Relaxed structures from a DFT study of W on Se's site in free-standing monolayer 2H-WSe2

They can include metastable forms and reference structures, such as a clean host or a free molecule. Learned potentials proposed many of the starting structures, and made any amorphous part.

A slab (Se161W82, charge +2), relaxed in r2SCAN+rVV10:
243
Lattice="29.6926 0 0 -14.8463 25.7145 0 0 0 19" pbc="T T F"
Se 0 1.905 7.673
Se 3.35 1.871 7.856
Se 6.622 1.905 7.939
Se 23.071 1.905 7.939
Se 26.344 1.871 7.857
Se -1.645 4.822 7.858
Se 1.645 4.823 7.856
Se 4.96 4.769 7.926
Se 24.733 4.769 7.927
Se -3.311 7.639 7.94
Se 3.311 7.64 7.939
Se 0 7.682 7.915
Se -11.535 21.884 7.939
Se 11.535 21.884 7.938
Se 14.847 21.892 7.925
Se -13.141 24.735 7.856
Se -9.842 24.73 7.914
Se 9.843 24.731 7.914
Se 13.141 24.736 7.855
Se 9.91 1.907 7.973
Se 13.201 1.907 7.989
Se 16.492 1.907 7.989
Se 19.783 1.907 7.973
Se 8.26 4.767 7.962
Se 11.554 4.766 7.984
Se 14.847 4.765 7.991
Se 18.139 4.766 7.984
Se 21.433 4.767 7.963
Se 6.609 7.627 7.962
Se 9.905 7.624 7.981
Se 13.2 7.622 7.992
Se 16.493 7.622 7.992
Se 19.788 7.624 7.982
Se 23.084 7.627 7.963
Se -4.957 10.486 7.973
Se -1.656 10.5 7.962
Se 1.656 10.5 7.961
Se 4.957 10.486 7.972
Se 8.255 10.48 7.984
Se 11.551 10.477 7.992
Se 14.847 10.476 7.995
Se 18.142 10.477 7.992
Se 21.438 10.48 7.985
Se -6.602 13.336 7.989
Se -3.303 13.342 7.985
Se 0 13.345 7.982
Se 3.303 13.342 7.984
Se 6.602 13.336 7.988
Se 9.9 13.332 7.991
Se 13.198 13.33 7.992
Se 16.495 13.33 7.992
Se 19.793 13.332 7.991
Se -8.248 16.186 7.989
Se -4.949 16.19 7.992
Se -1.65 16.194 7.993
Se 1.65 16.194 7.993
Se 4.949 16.19 7.991
Se 8.248 16.186 7.988
Se 11.547 16.183 7.983
Se 14.846 16.182 7.981
Se 18.146 16.183 7.984
Se -9.893 19.036 7.972
Se -6.592 19.04 7.984
Se -3.296 19.046 7.993
Se 0 19.048 7.996
Se 3.296 19.046 7.993
Se 6.593 19.04 7.984
Se 9.893 19.036 7.972
Se 13.195 19.035 7.962
Se 16.498 19.035 7.962
Se -8.23 21.887 7.961
Se -4.938 21.899 7.982
Se -1.646 21.903 7.993
Se 1.646 21.904 7.993
Se 4.939 21.899 7.981
Se 8.23 21.888 7.961
Se -6.574 24.756 7.961
Se -3.289 24.761 7.984
Se 0 24.762 7.991
Se 3.29 24.761 7.984
Se 6.574 24.756 7.961
W 0 0.057 9.451
W -1.599 2.828 9.455
W 1.601 2.829 9.452
W 0 5.745 9.534
W -11.52 25.699 9.533
W 11.52 25.699 9.533
W 6.604 0 9.605
W 9.899 0.003 9.64
W 19.793 0.004 9.64
W 23.089 0 9.605
W 4.936 2.852 9.574
W 8.246 2.859 9.625
W 11.546 2.86 9.649
W 18.147 2.86 9.649
W 21.447 2.859 9.625
W 24.757 2.853 9.574
W -3.288 5.705 9.575
W 3.288 5.705 9.574
W 6.593 5.711 9.615
W 9.896 5.716 9.643
W 19.797 5.716 9.643
W 23.1 5.711 9.616
W -4.949 8.569 9.626
W -1.652 8.576 9.606
W 1.652 8.576 9.606
W 4.949 8.569 9.625
W 8.248 8.569 9.643
W 21.444 8.569 9.643
W -3.303 11.428 9.64
W 0 11.43 9.635
W 3.303 11.429 9.64
W 6.601 11.426 9.648
W 23.092 11.426 9.649
W 9.901 17.143 9.648
W 13.199 17.144 9.642
W 16.494 17.144 9.642
W 19.792 17.142 9.649
W -11.55 20.001 9.624
W -8.25 19.997 9.639
W 8.25 19.997 9.639
W 11.55 20.001 9.624
W 14.846 20.007 9.614
W -13.199 22.871 9.573
W -9.894 22.853 9.605
W -6.598 22.857 9.634
W 6.598 22.857 9.634
W 9.895 22.853 9.605
W 13.199 22.871 9.572
W 13.197 0.003 9.655
W 16.496 0.003 9.655
W 14.846 2.861 9.656
W 13.197 5.717 9.656
W 16.496 5.717 9.656
W 11.547 8.572 9.656
W 14.846 8.572 9.66
W 18.145 8.572 9.656
W 9.899 11.427 9.656
W 13.198 11.428 9.66
W 16.495 11.428 9.66
W 19.793 11.427 9.657
W -4.952 14.285 9.655
W -1.651 14.285 9.653
W 1.651 14.285 9.653
W 4.952 14.285 9.655
W 8.251 14.284 9.656
W 11.549 14.285 9.656
W 14.846 14.286 9.655
W 18.144 14.285 9.656
W 21.442 14.284 9.657
W -6.601 17.141 9.655
W -3.301 17.142 9.659
W 0 17.143 9.661
W 3.301 17.142 9.659
W 6.601 17.141 9.654
W -4.95 20 9.653
W -1.65 20 9.66
W 1.65 20.001 9.66
W 4.95 20 9.653
W -3.299 22.859 9.653
W 0 22.86 9.659
W 3.3 22.859 9.653
W 0.004 1.903 11.113
Se 3.234 1.884 11.195
Se 26.459 1.884 11.195
Se -1.599 4.716 11.196
Se 1.599 4.716 11.195
Se -13.211 24.829 11.194
Se 13.212 24.829 11.194
Se 6.571 1.907 11.266
Se 9.886 1.909 11.304
Se 13.193 1.909 11.319
Se 16.5 1.909 11.319
Se 19.807 1.909 11.304
Se 23.122 1.907 11.266
Se 4.924 4.748 11.253
Se 24.769 4.747 11.254
Se 8.233 4.76 11.293
Se 11.54 4.764 11.315
Se 14.846 4.764 11.323
Se 18.152 4.764 11.316
Se 21.46 4.76 11.294
Se -3.287 7.594 11.267
Se 0 7.611 11.252
Se 3.288 7.594 11.266
Se 6.589 7.607 11.293
Se 9.892 7.616 11.314
Se 13.195 7.619 11.324
Se 16.498 7.619 11.324
Se 19.801 7.616 11.314
Se 23.104 7.607 11.294
Se -4.946 10.464 11.305
Se -1.65 10.465 11.293
Se 1.65 10.465 11.293
Se 4.946 10.464 11.304
Se 8.246 10.47 11.315
Se 11.546 10.475 11.324
Se 14.846 10.476 11.327
Se 18.146 10.475 11.324
Se 21.447 10.47 11.316
Se -6.6 13.328 11.32
Se -3.3 13.326 11.316
Se 0 13.325 11.313
Se 3.301 13.326 11.315
Se 6.6 13.328 11.319
Se 9.9 13.332 11.322
Se 13.198 13.335 11.324
Se 16.495 13.335 11.324
Se 19.793 13.332 11.323
Se -8.253 16.192 11.319
Se -4.952 16.189 11.323
Se -1.651 16.187 11.323
Se 1.651 16.187 11.323
Se 4.953 16.189 11.322
Se 8.254 16.192 11.319
Se 11.552 16.196 11.315
Se 14.846 16.197 11.313
Se 18.141 16.196 11.315
Se -3.303 19.049 11.323
Se 0 19.048 11.326
Se 3.303 19.049 11.323
Se -9.907 19.056 11.304
Se -6.605 19.05 11.315
Se 6.605 19.05 11.315
Se 9.907 19.056 11.303
Se 13.203 19.062 11.292
Se 16.49 19.062 11.292
Se -11.563 21.928 11.266
Se -8.258 21.911 11.293
Se -4.956 21.909 11.313
Se -1.652 21.908 11.323
Se 1.652 21.908 11.323
Se 4.956 21.909 11.312
Se 8.258 21.911 11.292
Se 11.563 21.928 11.265
Se 14.846 21.934 11.252
Se -9.905 24.766 11.251
Se -6.608 24.768 11.293
Se -3.305 24.767 11.315
Se 0 24.766 11.323
Se 3.305 24.767 11.315
Se 6.608 24.768 11.293
Se 9.905 24.766 11.251

A slab (Se71W37, charge +1, net moment 1 μB), relaxed in rev-vdW-DF2:
108
Lattice="19.8263 0 0 -9.9132 17.1701 0 0 0 19" pbc="T T F"
Se 0 1.903 7.695
Se 3.347 1.868 7.842
Se 16.479 1.868 7.842
Se -1.652 4.837 7.831
Se 1.652 4.837 7.831
Se 6.617 1.91 7.923
Se 9.913 1.913 7.937
Se 13.209 1.91 7.923
Se 4.959 4.773 7.909
Se 8.263 4.772 7.936
Se 11.563 4.772 7.936
Se 14.867 4.773 7.909
Se -3.317 7.647 7.916
Se 3.317 7.647 7.916
Se 6.612 7.634 7.934
Se 9.913 7.632 7.94
Se 13.214 7.634 7.934
Se 0 7.697 7.881
Se -4.963 10.498 7.935
Se -1.659 10.514 7.924
Se 1.659 10.514 7.924
Se 4.963 10.498 7.934
Se 8.262 10.491 7.937
Se 11.564 10.491 7.937
Se 9.913 13.347 7.92
Se -6.612 13.352 7.926
Se -3.303 13.355 7.93
Se 0 13.364 7.932
Se 3.303 13.355 7.93
Se 6.612 13.353 7.926
Se -8.259 16.209 7.878
Se -4.936 16.197 7.907
Se -1.647 16.219 7.931
Se 1.647 16.219 7.931
Se 4.936 16.197 7.907
Se 8.26 16.21 7.878
W -1.597 2.852 9.439
W 1.597 2.852 9.438
W 0.001 0.091 9.543
W 0 5.767 9.528
W 6.604 0.002 9.603
W 9.913 0.005 9.617
W 13.223 0.002 9.603
W 4.932 2.858 9.576
W 8.256 2.864 9.617
W 11.57 2.864 9.617
W 14.894 2.858 9.576
W -3.288 5.716 9.573
W 3.288 5.716 9.572
W 6.601 5.721 9.61
W 9.913 5.725 9.621
W 13.225 5.721 9.61
W -4.957 8.587 9.613
W -1.653 8.596 9.592
W 1.653 8.596 9.592
W 4.957 8.587 9.613
W 8.261 8.585 9.621
W 11.565 8.585 9.621
W 9.913 11.45 9.615
W -6.614 11.452 9.617
W -3.309 11.452 9.614
W 0 11.454 9.61
W 3.309 11.452 9.614
W 6.614 11.453 9.617
W -4.96 14.309 9.606
W -1.654 14.313 9.614
W 1.655 14.313 9.614
W 4.961 14.309 9.606
W 8.273 14.321 9.593
W 11.554 14.321 9.593
W -6.614 17.155 9.554
W 6.614 17.155 9.555
Se 3.211 1.894 11.212
Se 16.615 1.894 11.212
W 0.001 2.122 11.227
Se -1.582 4.727 11.219
Se 1.581 4.727 11.218
Se 6.576 1.912 11.28
Se 9.913 1.912 11.299
Se 13.25 1.912 11.28
Se 4.927 4.757 11.269
Se 8.252 4.77 11.298
Se 11.574 4.77 11.298
Se 14.899 4.758 11.269
Se -3.292 7.614 11.274
Se 0 7.637 11.259
Se 3.292 7.614 11.274
Se 6.602 7.626 11.297
Se 9.913 7.631 11.305
Se 13.224 7.626 11.297
Se -4.959 10.495 11.297
Se -1.653 10.493 11.288
Se 1.653 10.493 11.288
Se 4.959 10.495 11.297
Se 8.262 10.497 11.301
Se 11.564 10.497 11.301
Se -6.623 13.374 11.288
Se -3.31 13.361 11.295
Se 0 13.359 11.295
Se 3.31 13.361 11.295
Se 6.623 13.375 11.288
Se 9.913 13.37 11.286
Se -4.975 16.225 11.272
Se -1.659 16.224 11.294
Se 1.66 16.224 11.294
Se 4.976 16.225 11.272
Se -8.293 16.273 11.253
Se 8.293 16.274 11.253

A slab (Se161W82, charge +1, net moment 1 μB), relaxed in r2SCAN+rVV10:
243
Lattice="29.6926 0 0 -14.8463 25.7145 0 0 0 19" pbc="T T F"
Se 0 1.909 7.669
Se 3.361 1.849 7.805
Se 26.331 1.849 7.805
Se -1.655 4.836 7.802
Se 1.654 4.837 7.802
Se 6.615 1.901 7.925
Se 23.078 1.901 7.925
Se 4.957 4.768 7.906
Se 24.735 4.769 7.906
Se -3.316 7.63 7.931
Se 3.315 7.63 7.931
Se 0 7.681 7.893
Se -11.555 21.901 7.949
Se 11.555 21.902 7.95
Se 14.846 21.897 7.943
Se -9.874 24.731 7.912
Se 9.874 24.732 7.912
Se -13.218 24.765 7.892
Se 13.218 24.765 7.892
Se 9.905 1.904 7.964
Se 13.199 1.905 7.983
Se 16.494 1.905 7.983
Se 19.788 1.904 7.967
Se 8.256 4.765 7.955
Se 11.551 4.764 7.98
Se 14.846 4.764 7.988
Se 18.141 4.764 7.98
Se 21.436 4.765 7.955
Se 6.606 7.627 7.958
Se 9.903 7.624 7.981
Se 13.199 7.622 7.993
Se 16.494 7.622 7.993
Se 19.789 7.623 7.98
Se 23.086 7.627 7.958
Se -4.957 10.484 7.971
Se -1.658 10.498 7.954
Se 1.658 10.498 7.953
Se 4.957 10.484 7.971
Se 8.254 10.481 7.986
Se 11.551 10.48 7.996
Se 14.846 10.479 8
Se 18.142 10.48 7.996
Se 21.438 10.481 7.986
Se -6.604 13.336 7.991
Se -3.304 13.342 7.982
Se 0 13.344 7.977
Se 3.304 13.342 7.982
Se 6.604 13.336 7.991
Se 9.902 13.335 7.997
Se 13.198 13.334 8.001
Se 16.494 13.334 8.001
Se 19.791 13.335 7.997
Se -8.252 16.19 7.994
Se -4.952 16.191 7.992
Se -1.651 16.193 7.99
Se 1.651 16.193 7.99
Se 4.952 16.191 7.992
Se 8.252 16.19 7.994
Se 11.55 16.189 7.994
Se 14.846 16.189 7.994
Se 18.143 16.189 7.994
Se -9.902 19.044 7.981
Se -6.598 19.042 7.986
Se -3.299 19.045 7.99
Se 0 19.047 7.992
Se 3.299 19.045 7.99
Se 6.598 19.042 7.986
Se 9.902 19.044 7.981
Se 13.198 19.043 7.977
Se 16.495 19.043 7.977
Se -8.242 21.89 7.962
Se -4.944 21.898 7.978
Se -1.648 21.902 7.987
Se 1.648 21.902 7.987
Se 4.944 21.898 7.978
Se 8.242 21.89 7.962
Se -6.585 24.753 7.953
Se -3.294 24.759 7.978
Se 0 24.761 7.985
Se 3.294 24.759 7.978
Se 6.586 24.753 7.953
W -1.62 2.854 9.36
W 1.62 2.855 9.359
W 0.001 0.152 9.532
W 4.92 2.852 9.548
W 24.772 2.852 9.548
W 0 5.734 9.502
W -11.559 25.7 9.529
W 11.559 25.701 9.529
W 6.59 -0.002 9.593
W 9.892 0.001 9.629
W 13.195 0.001 9.647
W 16.498 0.001 9.647
W 19.801 0.001 9.632
W 23.103 -0.002 9.593
W 8.237 2.856 9.615
W 11.542 2.857 9.642
W 18.151 2.857 9.642
W 21.455 2.856 9.615
W -3.278 5.685 9.553
W 3.277 5.685 9.553
W 6.586 5.708 9.606
W 9.892 5.713 9.638
W 19.801 5.713 9.637
W 23.106 5.708 9.606
W -4.947 8.564 9.621
W -1.651 8.568 9.591
W 1.651 8.568 9.591
W 4.946 8.564 9.621
W 8.245 8.567 9.641
W 21.448 8.567 9.641
W -6.598 11.425 9.649
W -3.302 11.426 9.635
W 0 11.425 9.626
W 3.302 11.426 9.635
W 6.598 11.425 9.649
W -1.65 14.283 9.649
W 1.65 14.283 9.649
W -11.555 20.013 9.636
W -8.253 20.002 9.643
W 8.253 20.002 9.643
W 11.555 20.014 9.636
W 14.846 20.012 9.633
W -13.214 22.883 9.593
W -9.904 22.859 9.608
W -6.604 22.858 9.63
W -3.302 22.858 9.647
W 3.302 22.858 9.647
W 6.604 22.858 9.63
W 9.904 22.859 9.608
W 13.214 22.884 9.593
W 14.846 2.858 9.65
W 13.195 5.714 9.653
W 16.498 5.714 9.653
W 11.546 8.571 9.656
W 14.846 8.571 9.661
W 18.147 8.571 9.656
W 9.898 11.428 9.66
W 13.197 11.429 9.666
W 16.496 11.429 9.666
W 19.795 11.428 9.66
W -8.25 14.286 9.66
W -4.951 14.284 9.655
W 4.951 14.284 9.655
W 8.25 14.286 9.66
W 11.549 14.288 9.664
W 14.846 14.289 9.665
W 18.144 14.288 9.664
W -9.902 17.148 9.656
W -6.601 17.143 9.657
W -3.301 17.142 9.657
W 0 17.141 9.657
W 3.301 17.142 9.657
W 6.601 17.143 9.657
W 9.902 17.148 9.656
W 13.198 17.149 9.655
W 16.494 17.149 9.655
W -4.952 20 9.651
W -1.651 20 9.656
W 1.651 20 9.656
W 4.952 20 9.651
W 0 22.858 9.652
Se 3.19 1.893 11.152
Se 6.549 1.908 11.248
Se 23.143 1.908 11.247
Se 26.502 1.894 11.152
W 0.001 2.366 11.216
Se -1.563 4.682 11.196
Se 1.562 4.681 11.195
Se 4.912 4.735 11.235
Se 24.78 4.735 11.235
Se 0 7.597 11.229
Se -9.928 24.78 11.241
Se 9.928 24.781 11.241
Se -13.241 24.854 11.215
Se 13.242 24.855 11.215
Se 9.876 1.906 11.292
Se 13.19 1.906 11.311
Se 16.502 1.906 11.311
Se 19.816 1.906 11.295
Se 8.225 4.754 11.284
Se 11.536 4.759 11.309
Se 14.846 4.76 11.317
Se 18.157 4.759 11.309
Se 21.468 4.754 11.284
Se -3.28 7.574 11.25
Se 3.28 7.574 11.25
Se 6.583 7.6 11.288
Se 9.888 7.611 11.312
Se 13.193 7.615 11.322
Se 16.499 7.615 11.322
Se 19.805 7.611 11.309
Se 23.109 7.6 11.288
Se -4.941 10.458 11.301
Se -1.648 10.454 11.283
Se 1.648 10.454 11.283
Se 4.942 10.458 11.3
Se 8.242 10.466 11.315
Se 11.544 10.472 11.326
Se 14.846 10.474 11.33
Se 18.148 10.472 11.326
Se 21.45 10.466 11.315
Se -6.598 13.327 11.32
Se -3.298 13.323 11.312
Se 0 13.319 11.307
Se 3.298 13.323 11.312
Se 6.598 13.327 11.32
Se 9.897 13.332 11.327
Se 13.197 13.336 11.331
Se 16.496 13.336 11.331
Se 19.795 13.332 11.327
Se -8.252 16.195 11.323
Se -4.951 16.189 11.322
Se -1.65 16.185 11.319
Se 1.65 16.185 11.319
Se 4.951 16.189 11.322
Se 8.252 16.195 11.323
Se 11.55 16.199 11.324
Se 14.846 16.201 11.325
Se 18.143 16.199 11.324
Se -3.303 19.05 11.32
Se 0 19.048 11.321
Se 3.303 19.05 11.32
Se -9.908 19.065 11.31
Se -6.606 19.054 11.316
Se 6.606 19.054 11.316
Se 9.908 19.065 11.31
Se 13.201 19.069 11.307
Se 16.492 19.069 11.307
Se -11.569 21.944 11.277
Se -8.263 21.919 11.292
Se -4.96 21.912 11.307
Se -1.653 21.909 11.316
Se 1.653 21.909 11.316
Se 4.96 21.912 11.307
Se 8.263 21.919 11.292
Se 11.569 21.944 11.277
Se 14.846 21.942 11.275
Se -6.621 24.772 11.283
Se -3.31 24.767 11.306
Se 0 24.765 11.314
Se 3.31 24.767 11.306
Se 6.621 24.772 11.283

A slab (Se71W37, net moment 2 μB), relaxed in rev-vdW-DF2:
108
Lattice="19.8263 0 0 -9.9132 17.1701 0 0 0 19" pbc="T T F"
Se -0.008 1.905 7.706
Se 3.344 1.877 7.833
Se 1.642 4.817 7.832
Se -8.235 16.191 7.846
Se 8.239 16.207 7.849
Se 6.619 1.911 7.909
Se 9.916 1.911 7.925
Se 13.215 1.91 7.915
Se 16.507 1.901 7.855
Se -1.662 4.793 7.852
Se 4.953 4.769 7.903
Se 8.259 4.77 7.929
Se 11.56 4.769 7.928
Se 14.862 4.771 7.901
Se -3.312 7.64 7.901
Se 3.31 7.634 7.915
Se 6.607 7.63 7.931
Se 9.908 7.629 7.933
Se 13.212 7.631 7.923
Se -0.002 7.672 7.876
Se -4.959 10.49 7.916
Se -1.652 10.503 7.909
Se 1.659 10.502 7.915
Se 4.961 10.492 7.929
Se 8.258 10.489 7.93
Se 11.561 10.488 7.924
Se -6.604 13.34 7.9
Se -3.294 13.347 7.907
Se 9.909 13.348 7.902
Se 0.007 13.357 7.916
Se 3.307 13.352 7.92
Se 6.612 13.352 7.919
Se -4.917 16.191 7.872
Se -1.638 16.215 7.911
Se 1.652 16.217 7.918
Se 4.94 16.206 7.893
W 1.596 2.827 9.445
W 16.515 0 9.549
W 0.012 0.071 9.482
W -1.581 2.831 9.497
W -0.014 5.752 9.533
W -6.585 17.144 9.529
W 9.917 0.001 9.602
W 13.224 0 9.593
W 4.936 2.851 9.565
W 8.257 2.858 9.605
W 11.571 2.86 9.607
W 14.889 2.862 9.574
W -3.302 5.719 9.565
W 3.281 5.704 9.569
W 6.596 5.716 9.604
W 9.91 5.721 9.613
W 13.221 5.72 9.6
W -4.955 8.584 9.597
W -1.653 8.589 9.58
W 1.647 8.587 9.585
W 4.952 8.582 9.609
W 8.258 8.583 9.614
W 11.564 8.584 9.609
W -6.608 11.448 9.597
W -3.304 11.446 9.594
W 0.001 11.448 9.595
W 3.307 11.448 9.605
W 6.611 11.452 9.61
W 9.912 11.452 9.601
W -8.261 14.312 9.563
W -4.951 14.304 9.578
W -1.649 14.308 9.594
W 1.656 14.31 9.6
W 4.96 14.314 9.594
W 8.272 14.332 9.575
W -3.302 17.164 9.581
Se 3.21 1.87 11.2
Se 16.609 1.903 11.225
Se -1.611 4.72 11.213
Se 1.567 4.698 11.205
Se -4.96 16.213 11.249
Se -8.277 16.279 11.208
Se 8.299 16.306 11.226
W 0.11 1.927 11.285
Se 6.579 1.902 11.264
Se 9.914 1.906 11.286
Se 13.247 1.909 11.272
Se 4.921 4.748 11.261
Se 8.249 4.763 11.288
Se 11.572 4.767 11.288
Se 14.892 4.761 11.263
Se -3.293 7.615 11.263
Se -0.007 7.625 11.254
Se 3.283 7.604 11.267
Se 6.599 7.622 11.29
Se 9.913 7.63 11.294
Se 13.224 7.628 11.283
Se -4.955 10.493 11.278
Se -1.653 10.489 11.272
Se 1.65 10.488 11.277
Se 4.955 10.494 11.289
Se 8.263 10.5 11.29
Se 11.567 10.5 11.283
Se -6.615 13.372 11.261
Se -3.307 13.355 11.271
Se 0.001 13.355 11.278
Se 3.311 13.36 11.282
Se 6.626 13.382 11.274
Se 9.918 13.381 11.263
Se -1.656 16.217 11.274
Se 1.66 16.22 11.28
Se 4.974 16.228 11.265

A slab (Se161W82, net moment 2 μB), relaxed in r2SCAN+rVV10:
243
Lattice="29.6926 0 0 -14.8463 25.7145 0 0 0 19" pbc="T T F"
Se -0.014 1.897 7.711
Se 3.343 1.863 7.813
Se 26.377 1.897 7.845
Se -1.665 4.798 7.83
Se 1.635 4.819 7.813
Se -13.17 24.729 7.828
Se 13.18 24.754 7.844
Se 6.608 1.904 7.908
Se 9.901 1.905 7.94
Se 19.795 1.905 7.947
Se 23.092 1.906 7.92
Se 4.942 4.758 7.899
Se 8.245 4.761 7.937
Se 21.436 4.761 7.933
Se 24.731 4.765 7.896
Se -3.312 7.637 7.896
Se 3.303 7.626 7.91
Se 6.596 7.617 7.937
Se 19.787 7.619 7.945
Se 23.084 7.624 7.925
Se -0.008 7.668 7.873
Se -4.956 10.486 7.927
Se -1.656 10.5 7.916
Se 1.654 10.495 7.922
Se 4.951 10.478 7.942
Se 21.438 10.478 7.941
Se -6.601 13.336 7.94
Se -3.301 13.344 7.936
Se 0.003 13.346 7.937
Se 3.304 13.341 7.946
Se 19.791 13.331 7.946
Se -8.247 16.186 7.94
Se -4.945 16.192 7.942
Se -1.645 16.197 7.945
Se 14.842 16.184 7.945
Se 18.144 16.183 7.941
Se -9.892 19.036 7.927
Se -6.589 19.04 7.935
Se -3.291 19.048 7.945
Se 9.898 19.048 7.948
Se 13.192 19.042 7.934
Se 16.495 19.037 7.924
Se -11.537 21.883 7.895
Se -8.229 21.887 7.915
Se -4.935 21.9 7.936
Se 8.247 21.903 7.94
Se 11.548 21.904 7.921
Se 14.843 21.893 7.896
Se -9.857 24.73 7.872
Se -6.579 24.755 7.92
Se -3.289 24.762 7.945
Se 6.596 24.762 7.94
Se 9.887 24.756 7.907
Se 13.198 1.906 7.955
Se 16.496 1.905 7.957
Se 11.545 4.761 7.954
Se 14.843 4.761 7.959
Se 18.141 4.761 7.952
Se 9.894 7.617 7.954
Se 13.192 7.617 7.96
Se 16.49 7.617 7.957
Se 8.246 10.474 7.955
Se 11.543 10.473 7.96
Se 14.841 10.473 7.959
Se 18.139 10.474 7.952
Se 6.6 13.334 7.956
Se 9.895 13.331 7.96
Se 13.192 13.329 7.957
Se 16.491 13.329 7.952
Se 1.655 16.197 7.951
Se 4.953 16.193 7.956
Se 8.249 16.19 7.958
Se 11.544 16.187 7.953
Se 6.601 19.048 7.955
Se 0.007 19.051 7.952
Se 3.304 19.051 7.956
Se -1.641 21.905 7.95
Se 1.655 21.907 7.956
Se 4.951 21.906 7.953
Se 0.005 24.763 7.956
Se 3.301 24.763 7.954
W 1.601 2.828 9.398
W 0.026 0.047 9.458
W 26.408 0.01 9.532
W 4.92 2.84 9.542
W -1.596 2.853 9.462
W -3.299 5.715 9.54
W -0.022 5.739 9.502
W 3.268 5.694 9.544
W -13.194 22.857 9.539
W -11.535 25.683 9.5
W 9.897 -0.002 9.601
W 13.198 0 9.618
W 16.5 0.001 9.621
W 19.803 0.002 9.613
W 23.106 0.005 9.587
W 8.236 2.851 9.595
W 11.541 2.855 9.616
W 14.846 2.856 9.622
W 18.15 2.857 9.618
W 21.457 2.858 9.6
W 24.769 2.86 9.555
W 6.578 5.702 9.589
W 9.886 5.709 9.614
W 13.191 5.712 9.623
W 16.495 5.713 9.622
W 19.797 5.714 9.609
W 23.098 5.714 9.583
W -4.949 8.573 9.582
W -1.656 8.58 9.561
W 1.641 8.573 9.566
W 4.937 8.563 9.596
W 8.238 8.564 9.614
W 11.54 8.567 9.624
W 14.842 8.569 9.624
W 18.144 8.57 9.617
W 21.444 8.571 9.602
W -6.6 11.429 9.602
W -3.302 11.433 9.592
W -0.002 11.432 9.59
W 3.297 11.428 9.602
W 6.593 11.424 9.617
W 9.893 11.425 9.624
W 13.193 11.426 9.625
W 16.493 11.427 9.62
W 19.793 11.428 9.612
W -8.249 14.285 9.608
W -4.949 14.287 9.605
W -1.65 14.288 9.605
W 1.65 14.288 9.61
W 4.949 14.286 9.619
W 8.247 14.285 9.623
W 11.545 14.285 9.622
W 14.844 14.285 9.617
W 18.144 14.285 9.612
W -9.898 17.141 9.601
W -6.597 17.141 9.605
W -3.297 17.143 9.61
W 0.003 17.145 9.615
W 3.302 17.145 9.62
W 6.602 17.145 9.622
W 9.9 17.147 9.618
W 13.197 17.146 9.61
W 16.495 17.143 9.602
W -11.545 19.999 9.581
W -8.245 19.994 9.591
W -4.946 19.998 9.604
W -1.646 20.001 9.615
W 1.654 20.002 9.62
W 4.954 20.003 9.62
W 8.254 20.006 9.613
W 11.554 20.011 9.6
W 14.849 20.004 9.583
W -9.892 22.847 9.56
W -6.595 22.853 9.589
W -3.296 22.856 9.609
W 0.004 22.858 9.62
W 3.305 22.86 9.62
W 6.607 22.862 9.61
W 9.908 22.866 9.588
W 13.213 22.88 9.556
W -8.248 25.706 9.565
Se 3.192 1.862 11.155
Se 6.555 1.895 11.231
Se 23.137 1.913 11.246
Se 26.491 1.914 11.19
W 0.135 1.972 11.248
Se -1.618 4.721 11.173
Se 1.556 4.685 11.156
Se 4.901 4.733 11.223
Se 24.769 4.758 11.225
Se -3.29 7.602 11.227
Se -0.012 7.607 11.211
Se 3.269 7.584 11.232
Se -1.652 10.468 11.247
Se -11.556 21.921 11.226
Se -8.255 21.906 11.246
Se 11.577 21.939 11.246
Se 14.856 21.93 11.225
Se -13.213 24.81 11.172
Se -9.912 24.757 11.209
Se 9.934 24.784 11.234
Se 13.254 24.847 11.19
Se 9.879 1.9 11.269
Se 13.191 1.903 11.283
Se 16.501 1.906 11.285
Se 19.814 1.909 11.274
Se 8.221 4.751 11.264
Se 11.534 4.757 11.282
Se 14.844 4.761 11.287
Se 18.153 4.762 11.281
Se 21.462 4.762 11.262
Se 6.575 7.6 11.264
Se 9.884 7.611 11.282
Se 13.191 7.616 11.289
Se 16.497 7.618 11.286
Se 19.802 7.617 11.274
Se 23.105 7.614 11.254
Se -4.945 10.469 11.257
Se 1.641 10.463 11.251
Se 4.935 10.461 11.27
Se 8.238 10.467 11.283
Se 11.541 10.472 11.289
Se 14.845 10.475 11.288
Se 18.147 10.475 11.281
Se 21.449 10.473 11.27
Se -6.598 13.331 11.27
Se -3.3 13.33 11.266
Se -0.002 13.327 11.267
Se 3.295 13.327 11.275
Se 6.595 13.328 11.284
Se 9.896 13.332 11.288
Se 13.196 13.335 11.286
Se 16.496 13.335 11.281
Se 19.796 13.334 11.275
Se -8.249 16.192 11.27
Se -4.95 16.19 11.272
Se -1.65 16.189 11.275
Se 1.65 16.189 11.28
Se 4.951 16.191 11.285
Se 8.252 16.194 11.286
Se 11.552 16.197 11.282
Se 14.849 16.198 11.275
Se 18.145 16.196 11.27
Se -6.601 19.049 11.265
Se -3.301 19.048 11.275
Se 0.001 19.048 11.282
Se -9.901 19.054 11.256
Se 3.304 19.05 11.285
Se 6.608 19.055 11.283
Se 9.911 19.062 11.275
Se 13.207 19.063 11.263
Se 16.498 19.06 11.253
Se -4.955 21.905 11.266
Se -1.651 21.906 11.28
Se 1.654 21.908 11.285
Se 4.961 21.912 11.281
Se 8.268 21.919 11.269
Se -6.613 24.761 11.25
Se -3.306 24.761 11.274
Se 0.001 24.763 11.284
Se 3.31 24.766 11.283
Se 6.62 24.772 11.268
